Relaxed surfaces of Zr3AlO (Cmcm)

Miller indices refer to the conventional cell with roughly a = 3.4 Å, b = 11.4 Å, c = 9.0 Å. A slab's termination, or an adsorbate's site, needn't be the most stable one. Unless it was free, the lattice is the bulk crystal's, which may come from another functional.

A (130) slab with CO added as an adsorbate (8 Al, 1 C, 9 O and 24 Zr atoms), relaxed in RPBE with the first 20 atoms held:
42
Lattice="7.7083 0 0 0 9.003 0 0 0 23.8522" pbc="T T F"
Al 2.146 6.752 6.229
Zr 7.586 4.915 6.714
Zr 5.006 6.752 6.727
Zr 7.586 8.589 6.714
O 5.368 0.039 6.78
O 5.368 4.462 6.78
Al 0.922 2.251 7.103
Zr 3.169 0.396 7.208
Zr 3.169 4.106 7.208
Zr 5.747 2.251 7.292
Al 7.585 6.752 8.835
Zr 2.763 6.752 9.071
Zr 5.418 4.898 9.188
Zr 5.418 8.607 9.188
O 3.125 0.02 9.426
O 3.125 4.481 9.426
Zr 0.84 0.453 9.575
Zr 0.84 4.049 9.575
Zr 3.542 2.251 9.761
Al 6.361 2.251 10.032
Al 5.375 6.753 11.304
Zr 0.499 6.75 11.598
Zr 3.188 8.566 11.72
Zr 3.192 4.93 11.75
O 0.893 4.505 11.946
O 0.893 8.992 11.935
Zr 6.331 0.402 12.174
Zr 6.326 4.109 12.167
Zr 1.306 2.248 12.279
Al 4.185 2.261 12.528
Zr 5.95 6.733 14.012
Zr 0.803 8.643 14.149
Zr 0.841 4.847 14.161
Al 3.021 6.74 14.176
O 6.36 4.599 14.529
O 6.339 8.889 14.553
Zr 4.089 0.374 14.686
Zr 4.095 4.15 14.74
Zr 6.523 2.246 14.776
Al 1.807 2.219 15.167
C 4.387 2.074 15.875
O 4.951 3.075 16.514

A (130) slab with CO added as an adsorbate (8 Al, 1 C, 9 O and 24 Zr atoms), relaxed in RPBE with the first 20 atoms held:
42
Lattice="7.7083 0 0 0 9.003 0 0 0 23.8522" pbc="T T F"
Al 2.146 6.752 6.229
Zr 7.586 4.915 6.714
Zr 5.006 6.752 6.727
Zr 7.586 8.589 6.714
O 5.368 0.039 6.78
O 5.368 4.462 6.78
Al 0.922 2.251 7.103
Zr 3.169 0.396 7.208
Zr 3.169 4.106 7.208
Zr 5.747 2.251 7.292
Al 7.585 6.752 8.835
Zr 2.763 6.752 9.071
Zr 5.418 4.898 9.188
Zr 5.418 8.607 9.188
O 3.125 0.02 9.426
O 3.125 4.481 9.426
Zr 0.84 0.453 9.575
Zr 0.84 4.049 9.575
Zr 3.542 2.251 9.761
Al 6.361 2.251 10.032
Al 5.354 6.752 11.305
Zr 0.475 6.752 11.598
Zr 3.17 4.96 11.754
Zr 3.17 8.545 11.754
O 0.895 4.508 11.939
O 0.895 8.996 11.939
Zr 6.321 0.394 12.178
Zr 6.321 4.107 12.178
Zr 1.321 2.251 12.302
Al 4.174 2.251 12.517
Zr 5.878 6.752 14.025
Zr 0.747 4.913 14.152
Al 3.011 6.752 14.242
Zr 0.747 8.592 14.152
O 6.298 4.591 14.516
O 6.298 8.913 14.516
Zr 4.088 0.46 14.694
Zr 4.088 4.042 14.694
Zr 6.512 2.251 14.808
Al 1.682 2.251 15.153
C 4.745 2.251 15.962
O 3.38 2.251 16.188

A (130) slab with S added as an adsorbate (8 Al, 8 O, 1 S and 24 Zr atoms), relaxed in RPBE with the first 20 atoms held:
41
Lattice="7.7083 0 0 0 9.003 0 0 0 23.8522" pbc="T T F"
Al 2.146 6.752 6.229
Zr 7.586 4.915 6.714
Zr 5.006 6.752 6.727
Zr 7.586 8.589 6.714
O 5.368 0.039 6.78
O 5.368 4.462 6.78
Al 0.922 2.251 7.103
Zr 3.169 0.396 7.208
Zr 3.169 4.106 7.208
Zr 5.747 2.251 7.292
Al 7.585 6.752 8.835
Zr 2.763 6.752 9.071
Zr 5.418 4.898 9.188
Zr 5.418 8.607 9.188
O 3.125 0.02 9.426
O 3.125 4.481 9.426
Zr 0.84 0.453 9.575
Zr 0.84 4.049 9.575
Zr 3.542 2.251 9.761
Al 6.361 2.251 10.032
Al 5.394 6.752 11.327
Zr 0.508 6.752 11.585
Zr 3.212 4.958 11.761
Zr 3.212 8.547 11.761
O 0.911 4.521 11.923
O 0.911 8.983 11.923
Zr 6.331 0.394 12.168
Zr 1.295 2.251 12.228
Zr 6.331 4.108 12.168
Al 4.174 2.251 12.545
Zr 5.984 6.751 14.05
Zr 0.891 4.877 14.136
Zr 0.891 8.627 14.136
Al 3.125 6.752 14.241
O 6.419 4.581 14.522
O 6.42 8.923 14.523
Zr 4.141 0.436 14.731
Zr 6.707 2.252 14.701
Zr 4.142 4.065 14.732
Al 1.826 2.251 15.028
S 4.865 2.25 16.468

A (130) slab with S added as an adsorbate (8 Al, 8 O, 1 S and 24 Zr atoms), relaxed in RPBE with the first 20 atoms held:
41
Lattice="7.7083 0 0 0 9.003 0 0 0 23.8522" pbc="T T F"
Al 2.146 6.752 6.229
Zr 7.586 4.915 6.714
Zr 5.006 6.752 6.727
Zr 7.586 8.589 6.714
O 5.368 0.039 6.78
O 5.368 4.462 6.78
Al 0.922 2.251 7.103
Zr 3.169 0.396 7.208
Zr 3.169 4.106 7.208
Zr 5.747 2.251 7.292
Al 7.585 6.752 8.835
Zr 2.763 6.752 9.071
Zr 5.418 4.898 9.188
Zr 5.418 8.607 9.188
O 3.125 0.02 9.426
O 3.125 4.481 9.426
Zr 0.84 0.453 9.575
Zr 0.84 4.049 9.575
Zr 3.542 2.251 9.761
Al 6.361 2.251 10.032
Al 5.4 6.752 11.381
Zr 0.527 6.752 11.614
Zr 3.211 4.918 11.747
Zr 3.211 8.586 11.747
O 0.943 4.526 11.95
O 0.943 8.979 11.951
Zr 6.367 0.396 12.151
Zr 6.367 4.106 12.151
Zr 1.297 2.251 12.288
Al 4.183 2.251 12.494
Al 3.279 6.752 14.063
Zr 0.959 4.929 14.242
Zr 6.132 6.752 14.17
Zr 0.959 8.576 14.242
O 6.382 0.083 14.517
O 6.382 4.418 14.517
Zr 4.202 0.431 14.612
Zr 6.829 2.251 14.616
Zr 4.202 4.071 14.613
Al 1.975 2.251 15.115
S 0.329 6.752 15.934

A (130) slab with Cl added as an adsorbate (8 Al, 1 Cl, 8 O and 24 Zr atoms), relaxed in RPBE with the first 20 atoms held:
41
Lattice="7.7083 0 0 0 9.003 0 0 0 23.8522" pbc="T T F"
Al 2.146 6.752 6.229
Zr 7.586 4.915 6.714
Zr 5.006 6.752 6.727
Zr 7.586 8.589 6.714
O 5.368 0.039 6.78
O 5.368 4.462 6.78
Al 0.922 2.251 7.103
Zr 3.169 0.396 7.208
Zr 3.169 4.106 7.208
Zr 5.747 2.251 7.292
Al 7.585 6.752 8.835
Zr 2.763 6.752 9.071
Zr 5.418 4.898 9.188
Zr 5.418 8.607 9.188
O 3.125 0.02 9.426
O 3.125 4.481 9.426
Zr 0.84 0.453 9.575
Zr 0.84 4.049 9.575
Zr 3.542 2.251 9.761
Al 6.361 2.251 10.032
Al 5.393 6.752 11.32
Zr 0.509 6.752 11.587
Zr 3.209 4.949 11.767
Zr 3.209 8.556 11.767
O 0.912 4.52 11.923
O 0.912 8.984 11.924
Zr 6.334 0.39 12.165
Zr 1.298 2.251 12.228
Zr 6.334 4.111 12.165
Al 4.18 2.251 12.546
Zr 0.876 4.877 14.136
Zr 5.978 6.752 14.056
Zr 0.876 8.627 14.136
Al 3.113 6.752 14.249
O 6.397 4.575 14.548
O 6.397 8.929 14.548
Zr 4.137 0.43 14.701
Zr 6.705 2.251 14.662
Zr 4.137 4.071 14.701
Al 1.815 2.251 15.042
Cl 5.004 2.25 16.656

A (130) slab with Cl added as an adsorbate (8 Al, 1 Cl, 8 O and 24 Zr atoms), relaxed in RPBE with the first 20 atoms held:
41
Lattice="7.7083 0 0 0 9.003 0 0 0 23.8522" pbc="T T F"
Al 2.146 6.752 6.229
Zr 7.586 4.915 6.714
Zr 5.006 6.752 6.727
Zr 7.586 8.589 6.714
O 5.368 0.039 6.78
O 5.368 4.462 6.78
Al 0.922 2.251 7.103
Zr 3.169 0.396 7.208
Zr 3.169 4.106 7.208
Zr 5.747 2.251 7.292
Al 7.585 6.752 8.835
Zr 2.763 6.752 9.071
Zr 5.418 4.898 9.188
Zr 5.418 8.607 9.188
O 3.125 0.02 9.426
O 3.125 4.481 9.426
Zr 0.84 0.453 9.575
Zr 0.84 4.049 9.575
Zr 3.542 2.251 9.761
Al 6.361 2.251 10.032
Al 5.411 6.752 11.359
Zr 0.531 6.752 11.618
Zr 3.22 4.925 11.747
Zr 3.22 8.579 11.747
O 0.943 4.526 11.952
O 0.943 8.978 11.951
Zr 6.368 0.392 12.155
Zr 6.368 4.11 12.155
Zr 1.309 2.251 12.284
Al 4.195 2.251 12.492
Al 3.216 6.752 14.102
Zr 6.058 6.752 14.144
Zr 0.928 4.926 14.207
Zr 0.928 8.579 14.207
O 6.354 0.064 14.531
O 6.353 4.436 14.531
Zr 4.162 0.43 14.614
Zr 6.803 2.25 14.62
Zr 4.163 4.072 14.614
Al 1.927 2.251 15.13
Cl 0.145 6.752 16.091

A (001) slab (2 Al, 2 O and 6 Zr atoms), relaxed in RPBE with the first 5 atoms held:
10
Lattice="3.4169 0 0 1.7085 5.7575 0 0 0 22.1591" pbc="T T F"
Al 1.708 2.913 6.117
Zr 3.417 0.584 6.349
Zr 3.417 4.226 8.094
O 0 0 8.501
Zr 1.708 1.532 8.908
Al 3.417 2.925 10.757
Zr 1.708 5.281 10.778
Zr 1.708 1.528 12.634
O 1.708 5.755 13.136
Zr 3.417 4.269 13.266

A (001) slab (2 Al, 2 O and 6 Zr atoms), relaxed in RPBE with the first 5 atoms held:
10
Lattice="3.4169 0 0 1.7085 5.7575 0 0 0 22.1591" pbc="T T F"
Zr 3.417 4.249 6.4
O 1.708 5.738 6.554
Zr 1.708 1.509 7.059
Al 3.417 2.939 8.908
Zr 1.708 5.238 8.908
Zr 1.708 1.539 10.768
O 3.417 0.002 11.139
Zr 3.417 4.207 11.58
Zr 3.417 0.578 13.306
Al 1.708 2.907 13.558

A (001) slab with CO added as an adsorbate (4 Al, 1 C, 5 O and 12 Zr atoms), relaxed in RPBE with the first 10 atoms held:
22
Lattice="1.7085 5.7575 0 -6.8338 0 0 0 0 22.1591" pbc="T T F"
Al -5.125 2.913 6.117
Al -1.708 2.913 6.117
Zr -3.417 0.584 6.349
Zr 0 0.584 6.349
Zr -3.417 4.226 8.094
Zr 0 4.226 8.094
O -3.417 0 8.501
O 0 0 8.501
Zr -5.125 1.532 8.908
Zr -1.708 1.532 8.908
Zr -5.121 5.192 10.733
Zr -1.706 5.23 10.716
Al -3.391 2.915 10.776
Al -0.031 2.9 10.765
Zr -5.144 1.443 12.5
Zr -1.716 1.488 12.646
O -1.773 5.729 12.93
O -5.076 5.664 13.091
Zr -3.331 4.113 13.375
Zr -0.063 4.18 13.376
C -1.512 3.04 14.314
O -2.59 2.303 14.617

A (001) slab with CO added as an adsorbate (4 Al, 1 C, 5 O and 12 Zr atoms), relaxed in RPBE with the first 10 atoms held:
22
Lattice="1.7085 5.7575 0 -6.8338 0 0 0 0 22.1591" pbc="T T F"
Zr -3.417 4.249 6.4
Zr 0 4.249 6.4
O -5.125 5.738 6.554
O -1.708 5.738 6.554
Zr -5.125 1.509 7.059
Zr -1.708 1.509 7.059
Al -3.417 2.939 8.908
Al 0 2.939 8.908
Zr -5.125 5.238 8.908
Zr -1.708 5.238 8.908
Zr -5.146 1.547 10.781
Zr -1.68 1.566 10.792
O -6.821 0.007 11.189
O -3.44 0.006 11.185
Zr -0.019 4.254 11.469
Zr -3.402 4.154 11.657
Zr 0.06 0.402 13.41
Zr -3.495 0.512 13.378
Al -5.321 2.877 13.442
Al -1.584 2.819 13.522
C -3.356 4.536 13.756
O -3.4 5.387 14.803
